Relaxed structures from a DFT study of gaseous CMe2; name: dimethylcarbon

They can include metastable forms and fragments. An ion may have rearranged or come apart. Learned potentials proposed many of the starting structures.

The neutral form of CMe2 (3 C and 6 H atoms, singlet), relaxed in ωB97X-D3(BJ):
9
pbc="F F F"
C 0.583 -0.186 0.611
C 0.92 0.351 -0.718
H 0.118 0.855 -1.279
H 1.854 0.915 -0.748
H 1.13 -0.601 -1.242
C -0.87 -0.367 0.771
H -1.147 -1.142 1.487
H -1.477 -0.419 -0.146
H -1.112 0.594 1.264

The cation of CMe2 (3 C and 6 H atoms, charge +1, doublet), relaxed in ωB97X-D3(BJ):
9
pbc="F F F"
C 0.311 -0.108 0.326
C 1 0.368 -0.812
H 0.371 0.936 -1.51
H 1.943 0.869 -0.568
H 1.289 -0.588 -1.305
C -0.981 -0.375 0.832
H -1 -1.194 1.559
H -1.755 -0.459 0.058
H -1.178 0.55 1.42

The anion of CMe2 (3 C and 6 H atoms, charge -1, doublet), relaxed in ωB97X-D3(BJ):
9
pbc="F F F"
C 0.633 -0.218 0.709
C 0.968 0.372 -0.637
H 0.448 1.346 -0.812
H 2.04 0.556 -0.784
H 0.636 -0.283 -1.48
C -0.862 -0.409 0.756
H -1.221 -0.838 1.7
H -1.227 -1.078 -0.061
H -1.414 0.551 0.608
